Relaxed structures from a DFT study of interstitial F at the 90° Shockley partial in Ge (Fd-3m)

They can include metastable forms and reference structures, such as a clean host or a free molecule. Learned potentials proposed many of the starting structures, and made any amorphous part.

The defect in the dipole's cell (FGe576, charge +1), relaxed in r2SCAN:
577
Lattice="19.6782 -19.7375 0.0104 21.9969 19.7375 -0.0297 0 0 16.0607" pbc="T T T"
Ge 20.499 -16.852 0.013
Ge 22.784 -16.017 0.014
Ge 15.728 -13.566 0.009
Ge 22.689 -13.555 0.009
Ge 18.045 -12.739 0.012
Ge 24.97 -12.691 0.008
Ge 11.007 -10.3 0.014
Ge 18.014 -10.27 0.009
Ge 24.943 -10.245 0.004
Ge 20.335 -9.453 0.008
Ge 20.366 -6.988 0.01
Ge 27.268 -6.986 -0.004
Ge 15.728 -6.16 0.003
Ge 22.688 -6.168 0.005
Ge 29.573 -6.179 0.015
Ge 8.616 -6.144 0.008
Ge 15.832 -3.689 0.005
Ge 22.797 -3.706 0.009
Ge 29.593 -3.73 0.006
Ge 3.834 -2.877 0.019
Ge 18.204 -2.88 0.004
Ge 25.124 -2.89 -0.004
Ge 18.522 -0.426 0.012
Ge 1.129 0.415 0.029
Ge 20.855 0.414 -0.008
Ge 35.519 2.821 -0.009
Ge 7.672 2.921 -0.004
Ge 21.158 2.869 0.003
Ge 14.359 3.019 0.018
Ge 30.611 3.574 0.028
Ge 23.505 3.694 0
Ge 37.822 3.703 -0.007
Ge 16.662 3.762 0.006
Ge 30.652 6.077 0.014
Ge 16.725 6.2 0.008
Ge 23.619 6.16 0
Ge 32.996 6.932 -0.016
Ge 19.032 7.002 0
Ge 25.961 6.97 0
Ge 25.989 9.442 -0.003
Ge 12.157 9.462 -0.013
Ge 19.053 9.454 0.002
Ge 14.461 10.252 0.023
Ge 21.357 10.278 -0.007
Ge 28.321 10.258 0.006
Ge 21.32 12.74 -0.01
Ge 28.294 12.738 -0.006
Ge 16.723 13.504 -0.016
Ge 23.626 13.563 -0.012
Ge 23.526 16.027 -0.015
Ge 18.897 16.833 -0.018
Ge 31.909 -2.981 0.142
Ge 3.493 -0.411 0.081
Ge 7.95 0.451 0.073
Ge 14.433 12.685 0.055
Ge 13.925 0.642 0.277
Ge 32.475 -0.633 0.649
Ge 11.604 0.65 1.306
Ge 34.783 -0.63 1.712
Ge 11.042 3.003 1.844
Ge 12.197 -6.084 1.943
Ge 12.234 -3.579 1.877
Ge 8.716 7.07 1.941
Ge 17.041 -16.853 2.019
Ge 19.337 -16.016 2.023
Ge 19.227 -13.555 2.017
Ge 26.121 -13.521 2
Ge 14.498 -12.798 2.015
Ge 21.531 -12.732 2.015
Ge 14.497 -10.3 2.009
Ge 21.497 -10.271 2.012
Ge 28.375 -10.243 1.984
Ge 16.834 -9.465 2.018
Ge 30.69 -9.489 2.003
Ge 9.839 -9.439 2.023
Ge 23.8 -9.438 2.013
Ge 30.679 -7.068 2.006
Ge 16.87 -6.984 2.023
Ge 23.83 -6.983 2.012
Ge 9.845 -6.929 2.012
Ge 19.213 -6.171 2.018
Ge 26.14 -6.167 2.005
Ge 5.037 -3.687 2.033
Ge 19.324 -3.701 2.025
Ge 26.234 -3.711 2.007
Ge 35.218 -3.018 2.002
Ge 21.67 -2.876 2.013
Ge 28.548 -2.914 2.041
Ge 7.359 -2.826 2.042
Ge 14.677 -2.817 1.99
Ge 21.953 -0.417 2.004
Ge 28.782 -0.449 1.966
Ge 17.49 0.42 2.043
Ge 24.314 0.406 1.955
Ge 39.37 0.419 1.984
Ge 4.262 2.89 2.014
Ge 17.721 2.879 2.018
Ge 24.659 2.862 2.001
Ge 34.167 3.526 1.993
Ge 27.051 3.649 1.98
Ge 20.043 3.7 2.012
Ge 6.509 3.771 1.981
Ge 13.272 3.897 1.999
Ge 34.155 6.049 1.988
Ge 27.128 6.129 2.003
Ge 20.152 6.161 2.009
Ge 13.3 6.304 2.012
Ge 29.491 6.92 2.032
Ge 15.612 7.032 2.016
Ge 22.473 6.988 2.005
Ge 29.509 9.424 2.013
Ge 15.614 9.461 2.026
Ge 22.507 9.455 2.005
Ge 17.908 10.277 2.009
Ge 24.828 10.277 2.001
Ge 17.868 12.724 2.005
Ge 24.801 12.747 1.999
Ge 20.157 13.553 1.999
Ge 27.121 13.579 2.001
Ge 20.053 16.008 1.989
Ge 22.335 16.847 1.99
Ge 22.017 19.312 2
Ge 32.97 -6.278 2.097
Ge 32.949 -3.852 2.148
Ge 15.176 -0.384 2.088
Ge 4.67 0.436 2.087
Ge 31.704 2.764 2.102
Ge 7.084 -0.354 2.197
Ge 31.086 0.353 2.391
Ge 11.74 -0.356 3.608
Ge 35.756 0.351 3.816
Ge 11.13 -2.765 3.911
Ge 38.171 -0.437 3.93
Ge 9.889 3.856 3.866
Ge 9.871 6.28 3.925
Ge 20.509 -16.848 4.03
Ge 22.79 -16.01 4.032
Ge 15.721 -13.584 4.018
Ge 22.685 -13.555 4.023
Ge 18.041 -12.751 4.021
Ge 24.974 -12.727 4.018
Ge 11.004 -10.307 4.026
Ge 18.015 -10.282 4.02
Ge 24.935 -10.279 4.016
Ge 20.336 -9.46 4.019
Ge 27.229 -9.464 4
Ge 13.331 -9.432 4.007
Ge 20.372 -6.995 4.02
Ge 27.232 -7.034 4.011
Ge 13.348 -6.927 3.986
Ge 29.543 -6.305 4.014
Ge 22.691 -6.165 4.018
Ge 8.685 -6.057 4.03
Ge 15.709 -6.133 4.028
Ge 29.567 -3.899 4.027
Ge 36.33 -3.771 4.036
Ge 22.801 -3.704 4.017
Ge 15.786 -3.65 4.038
Ge 8.672 -3.534 4.023
Ge 3.806 -2.886 4.03
Ge 18.178 -2.865 4.033
Ge 25.122 -2.883 4.011
Ge 3.476 -0.42 4.036
Ge 25.347 -0.423 3.992
Ge 1.15 0.424 4.01
Ge 20.861 0.414 4.044
Ge 27.662 0.38 3.951
Ge 28.155 2.817 4.031
Ge 35.481 2.823 3.974
Ge 14.294 2.909 3.984
Ge 21.164 2.871 4.02
Ge 7.621 3.021 4.015
Ge 16.607 3.708 4.02
Ge 23.512 3.694 4.007
Ge 37.804 3.683 3.986
Ge 16.703 6.162 4.021
Ge 23.627 6.166 4.01
Ge 32.995 6.92 4.007
Ge 19.013 6.979 4.014
Ge 25.97 6.983 4.004
Ge 12.161 7.072 4.017
Ge 19.042 9.434 4.011
Ge 12.152 9.492 4.021
Ge 26.005 9.464 4.007
Ge 14.468 10.244 4.04
Ge 21.346 10.267 4.011
Ge 28.344 10.294 4.011
Ge 21.311 12.729 4.007
Ge 28.341 12.792 4.004
Ge 16.72 13.522 4.022
Ge 23.615 13.553 4.003
Ge 23.507 16.014 3.997
Ge 18.9 16.846 3.994
Ge 18.493 -0.41 4.095
Ge 14.033 0.446 4.067
Ge 30.603 3.569 4.14
Ge 30.641 6.076 4.075
Ge 14.447 12.668 4.07
Ge 31.798 -3.003 4.172
Ge 8.049 0.631 4.299
Ge 31.235 -0.648 4.7
Ge 10.359 0.64 5.342
Ge 28.918 -0.64 5.755
Ge 34.892 -0.451 5.941
Ge 39.348 0.408 5.937
Ge 10.923 2.982 5.874
Ge 17.012 -16.863 6.028
Ge 19.316 -16.029 6.034
Ge 19.217 -13.566 6.033
Ge 26.12 -13.506 6.04
Ge 14.546 -12.745 6.025
Ge 21.522 -12.742 6.032
Ge 14.522 -10.265 6.013
Ge 21.486 -10.281 6.03
Ge 28.382 -10.254 6.003
Ge 23.79 -9.456 6.023
Ge 30.685 -9.461 6.039
Ge 9.838 -9.446 6.035
Ge 16.853 -9.449 6.025
Ge 16.886 -6.978 6.024
Ge 23.813 -7.004 6.027
Ge 30.678 -7.039 6.045
Ge 9.844 -6.94 6.033
Ge 19.227 -6.168 6.026
Ge 26.119 -6.201 6.019
Ge 12.191 -6.092 6.01
Ge 26.183 -3.762 6.024
Ge 5.019 -3.707 6.027
Ge 19.341 -3.704 6.028
Ge 12.22 -3.589 5.985
Ge 28.487 -3.019 6.011
Ge 21.687 -2.874 6.027
Ge 35.169 -2.922 6.022
Ge 7.323 -2.82 6.019
Ge 21.985 -0.419 6.041
Ge 24.319 0.42 6.024
Ge 4.268 2.903 6.028
Ge 17.704 2.872 6.032
Ge 24.638 2.876 6.025
Ge 13.233 3.744 6.001
Ge 20.034 3.694 6.023
Ge 27.011 3.684 6.023
Ge 34.308 3.66 6.021
Ge 6.521 3.794 6.044
Ge 34.224 6.138 6.011
Ge 13.268 6.19 6.01
Ge 20.148 6.159 6.023
Ge 27.113 6.157 6.022
Ge 8.731 7.049 5.96
Ge 15.578 6.986 6.029
Ge 22.472 6.98 6.018
Ge 29.468 6.96 6.05
Ge 15.598 9.426 6.042
Ge 22.505 9.447 6.017
Ge 29.499 9.45 6.027
Ge 17.9 10.244 6.019
Ge 24.826 10.269 6.014
Ge 17.872 12.69 6.014
Ge 24.794 12.738 6.009
Ge 20.153 13.553 6.012
Ge 27.113 13.563 6.009
Ge 20.059 16.015 6.004
Ge 22.343 16.85 6.005
Ge 22.035 19.32 5.98
Ge 32.979 -6.266 6.084
Ge 32.95 -3.842 6.133
Ge 14.63 -2.816 6.07
Ge 6.804 -0.381 6.129
Ge 4.502 0.433 6.068
Ge 17.314 0.427 6.103
Ge 31.982 2.797 6.13
Ge 14.89 -0.347 6.207
Ge 32.612 0.382 6.42
Ge 10.228 -0.388 7.621
Ge 10.855 -2.801 7.918
Ge 27.954 0.345 7.856
Ge 36.036 0.378 7.919
Ge 9.89 3.843 7.914
Ge 20.5 -16.852 8.043
Ge 22.784 -16.017 8.043
Ge 15.729 -13.565 8.04
Ge 22.689 -13.555 8.039
Ge 18.047 -12.738 8.042
Ge 24.97 -12.691 8.038
Ge 11.006 -10.299 8.045
Ge 18.016 -10.268 8.039
Ge 24.944 -10.245 8.035
Ge 13.342 -9.456 8.023
Ge 20.337 -9.45 8.037
Ge 27.246 -9.429 8.011
Ge 13.375 -6.967 8
Ge 20.371 -6.984 8.04
Ge 27.267 -6.986 8.028
Ge 15.728 -6.16 8.033
Ge 22.695 -6.161 8.036
Ge 29.576 -6.189 8.048
Ge 8.616 -6.143 8.038
Ge 36.324 -3.795 8.004
Ge 8.531 -3.666 8.028
Ge 15.832 -3.689 8.036
Ge 22.807 -3.695 8.04
Ge 3.834 -2.877 8.05
Ge 18.204 -2.88 8.035
Ge 25.14 -2.875 8.032
Ge 18.521 -0.425 8.044
Ge 25.527 -0.427 7.967
Ge 38.34 -0.435 7.981
Ge 20.854 0.415 8.026
Ge 28.205 2.817 7.993
Ge 35.519 2.818 8.031
Ge 7.672 2.921 8.027
Ge 21.154 2.871 8.034
Ge 14.358 3.02 8.049
Ge 23.5 3.698 8.033
Ge 37.822 3.704 8.021
Ge 16.661 3.763 8.037
Ge 30.649 6.085 8.042
Ge 16.725 6.201 8.039
Ge 23.616 6.163 8.031
Ge 9.864 6.266 7.968
Ge 32.997 6.933 8.018
Ge 12.164 7.039 8.013
Ge 19.031 7.003 8.031
Ge 25.956 6.978 8.03
Ge 25.987 9.448 8.026
Ge 12.158 9.462 8.02
Ge 19.052 9.454 8.032
Ge 14.463 10.249 8.049
Ge 21.357 10.278 8.025
Ge 28.319 10.263 8.036
Ge 21.32 12.74 8.02
Ge 28.293 12.742 8.023
Ge 16.724 13.505 8.012
Ge 23.626 13.564 8.019
Ge 23.525 16.027 8.015
Ge 18.898 16.833 8.009
Ge 29.61 -3.742 8.061
Ge 3.493 -0.411 8.111
Ge 1.129 0.415 8.058
Ge 7.95 0.451 8.103
Ge 30.621 3.58 8.067
Ge 14.436 12.68 8.078
Ge 31.923 -2.985 8.177
Ge 13.923 0.642 8.308
Ge 32.481 -0.639 8.7
Ge 11.603 0.65 9.338
Ge 34.792 -0.634 9.75
Ge 12.234 -3.578 9.907
Ge 11.041 3.003 9.875
Ge 17.041 -16.853 10.048
Ge 19.228 -13.555 10.047
Ge 26.121 -13.521 10.03
Ge 14.5 -12.796 10.046
Ge 21.531 -12.731 10.044
Ge 14.498 -10.298 10.039
Ge 21.498 -10.269 10.042
Ge 28.375 -10.243 10.015
Ge 16.835 -9.463 10.048
Ge 30.689 -9.487 10.035
Ge 23.801 -9.436 10.043
Ge 30.678 -7.066 10.045
Ge 23.833 -6.98 10.044
Ge 9.845 -6.927 10.041
Ge 19.215 -6.169 10.048
Ge 26.142 -6.163 10.037
Ge 12.198 -6.083 9.973
Ge 26.243 -3.706 10.044
Ge 35.226 -3.023 10.033
Ge 21.677 -2.874 10.044
Ge 14.677 -2.816 10.02
Ge 21.972 -0.416 10.026
Ge 28.815 -0.443 9.99
Ge 24.345 0.405 9.98
Ge 39.369 0.419 10.012
Ge 4.262 2.89 10.045
Ge 17.721 2.88 10.049
Ge 24.665 2.863 10.026
Ge 34.172 3.528 10.029
Ge 20.042 3.701 10.044
Ge 27.056 3.651 10.029
Ge 6.509 3.771 10.011
Ge 13.272 3.898 10.031
Ge 27.131 6.131 10.023
Ge 34.158 6.052 10.022
Ge 20.152 6.162 10.04
Ge 13.3 6.304 10.044
Ge 15.611 7.033 10.047
Ge 22.473 6.989 10.038
Ge 8.716 7.07 9.971
Ge 29.509 9.43 10.04
Ge 22.506 9.455 10.036
Ge 17.908 10.277 10.038
Ge 24.828 10.277 10.034
Ge 17.868 12.724 10.034
Ge 24.8 12.747 10.03
Ge 20.158 13.553 10.029
Ge 27.121 13.579 10.032
Ge 20.052 16.008 10.019
Ge 22.335 16.847 10.02
Ge 22.016 19.312 10.028
Ge 19.337 -16.016 10.051
Ge 9.84 -9.436 10.054
Ge 16.872 -6.982 10.052
Ge 32.975 -6.292 10.121
Ge 5.036 -3.687 10.064
Ge 19.328 -3.699 10.054
Ge 28.558 -2.907 10.082
Ge 7.359 -2.826 10.073
Ge 15.176 -0.384 10.119
Ge 4.67 0.436 10.117
Ge 17.49 0.421 10.074
Ge 31.713 2.764 10.141
Ge 29.491 6.928 10.063
Ge 15.613 9.462 10.056
Ge 32.965 -3.874 10.174
Ge 7.083 -0.354 10.227
Ge 31.116 0.347 10.448
Ge 11.74 -0.356 11.639
Ge 11.13 -2.765 11.941
Ge 35.763 0.353 11.853
Ge 9.888 3.856 11.897
Ge 15.721 -13.583 12.049
Ge 24.974 -12.726 12.048
Ge 24.935 -10.277 12.047
Ge 20.336 -9.46 12.049
Ge 27.229 -9.461 12.03
Ge 13.334 -9.426 12.038
Ge 27.232 -7.03 12.044
Ge 13.351 -6.923 12.016
Ge 29.539 -6.286 12.048
Ge 22.691 -6.165 12.049
Ge 22.805 -3.705 12.048
Ge 25.366 -0.429 12.023
Ge 38.174 -0.437 11.96
Ge 1.148 0.424 12.04
Ge 27.67 0.392 11.96
Ge 35.483 2.826 12.015
Ge 14.294 2.909 12.014
Ge 21.171 2.87 12.048
Ge 7.62 3.021 12.046
Ge 23.52 3.69 12.038
Ge 37.805 3.683 12.015
Ge 23.631 6.162 12.04
Ge 9.871 6.281 11.956
Ge 33.002 6.93 12.04
Ge 19.013 6.98 12.045
Ge 25.976 6.974 12.035
Ge 12.161 7.073 12.048
Ge 19.042 9.435 12.042
Ge 26.008 9.457 12.036
Ge 21.346 10.267 12.043
Ge 28.345 10.292 12.043
Ge 21.311 12.729 12.038
Ge 28.342 12.791 12.035
Ge 23.615 13.552 12.035
Ge 23.505 16.014 12.028
Ge 18.902 16.846 12.025
Ge 20.507 -16.848 12.06
Ge 22.79 -16.01 12.061
Ge 22.685 -13.555 12.053
Ge 18.041 -12.751 12.052
Ge 11.009 -10.301 12.056
Ge 18.016 -10.281 12.051
Ge 20.372 -6.995 12.05
Ge 8.685 -6.057 12.061
Ge 15.711 -6.13 12.057
Ge 29.565 -3.876 12.085
Ge 36.334 -3.775 12.069
Ge 15.788 -3.648 12.067
Ge 8.672 -3.534 12.053
Ge 3.805 -2.886 12.061
Ge 18.181 -2.864 12.062
Ge 25.128 -2.888 12.051
Ge 3.475 -0.42 12.066
Ge 18.501 -0.409 12.121
Ge 14.033 0.446 12.098
Ge 20.872 0.412 12.068
Ge 28.181 2.821 12.064
Ge 16.607 3.709 12.051
Ge 30.651 6.089 12.096
Ge 16.702 6.164 12.053
Ge 12.151 9.494 12.053
Ge 14.468 10.243 12.072
Ge 14.448 12.666 12.102
Ge 16.722 13.519 12.052
Ge 31.824 -3.032 12.188
Ge 30.615 3.593 12.17
Ge 8.048 0.632 12.33
Ge 31.272 -0.703 12.715
Ge 10.359 0.64 13.373
Ge 28.99 -0.477 13.795
Ge 10.923 2.982 13.904
Ge 14.525 -10.261 14.043
Ge 28.382 -10.252 14.034
Ge 12.191 -6.092 14.04
Ge 12.221 -3.588 14.016
Ge 28.479 -2.925 14.042
Ge 7.323 -2.821 14.05
Ge 34.904 -0.458 13.978
Ge 39.348 0.408 13.969
Ge 13.233 3.743 14.031
Ge 34.232 6.139 14.041
Ge 13.268 6.19 14.04
Ge 8.731 7.05 13.99
Ge 22.475 6.978 14.048
Ge 22.506 9.445 14.047
Ge 24.828 10.263 14.044
Ge 17.871 12.69 14.046
Ge 24.795 12.734 14.039
Ge 20.153 13.553 14.043
Ge 27.114 13.561 14.04
Ge 20.058 16.016 14.037
Ge 22.343 16.85 14.037
Ge 22.035 19.321 14.011
Ge 17.011 -16.863 14.06
Ge 19.316 -16.03 14.065
Ge 19.215 -13.566 14.063
Ge 26.119 -13.505 14.07
Ge 14.549 -12.739 14.056
Ge 21.521 -12.744 14.062
Ge 21.485 -10.283 14.061
Ge 23.788 -9.458 14.054
Ge 30.683 -9.456 14.068
Ge 9.838 -9.446 14.066
Ge 16.855 -9.446 14.056
Ge 16.887 -6.975 14.054
Ge 23.811 -7.006 14.058
Ge 30.675 -7.032 14.074
Ge 9.845 -6.94 14.064
Ge 32.98 -6.269 14.118
Ge 19.227 -6.167 14.056
Ge 26.115 -6.2 14.051
Ge 26.206 -3.761 14.059
Ge 5.02 -3.708 14.058
Ge 19.341 -3.703 14.057
Ge 21.687 -2.875 14.056
Ge 35.175 -2.926 14.055
Ge 14.632 -2.816 14.099
Ge 21.99 -0.419 14.067
Ge 4.501 0.433 14.098
Ge 17.318 0.427 14.13
Ge 24.325 0.413 14.054
F 29.81 1.377 14.058
Ge 4.267 2.903 14.059
Ge 17.707 2.873 14.061
Ge 24.649 2.871 14.055
Ge 20.039 3.693 14.052
Ge 27.024 3.671 14.058
Ge 34.296 3.663 14.052
Ge 6.52 3.794 14.074
Ge 27.119 6.145 14.054
Ge 20.15 6.158 14.052
Ge 15.577 6.987 14.061
Ge 29.473 6.956 14.079
Ge 15.596 9.428 14.076
Ge 29.501 9.445 14.058
Ge 17.9 10.244 14.051
Ge 32.955 -3.848 14.168
Ge 6.803 -0.382 14.159
Ge 14.893 -0.347 14.236
Ge 31.968 2.787 14.151
Ge 32.632 0.384 14.421
Ge 10.228 -0.389 15.652
Ge 10.855 -2.802 15.948
Ge 27.882 0.313 15.904
Ge 9.89 3.843 15.944
Ge 27.246 -9.429 16.041
Ge 13.375 -6.967 16.031
Ge 36.322 -3.797 16.038
Ge 25.487 -0.446 16.022
Ge 38.342 -0.434 16.015
Ge 36.042 0.382 15.951
Ge 28.205 2.78 16.028
Ge 9.864 6.266 15.999
Ge 12.164 7.039 16.042
Ge 13.341 -9.455 16.053
Ge 8.531 -3.667 16.059
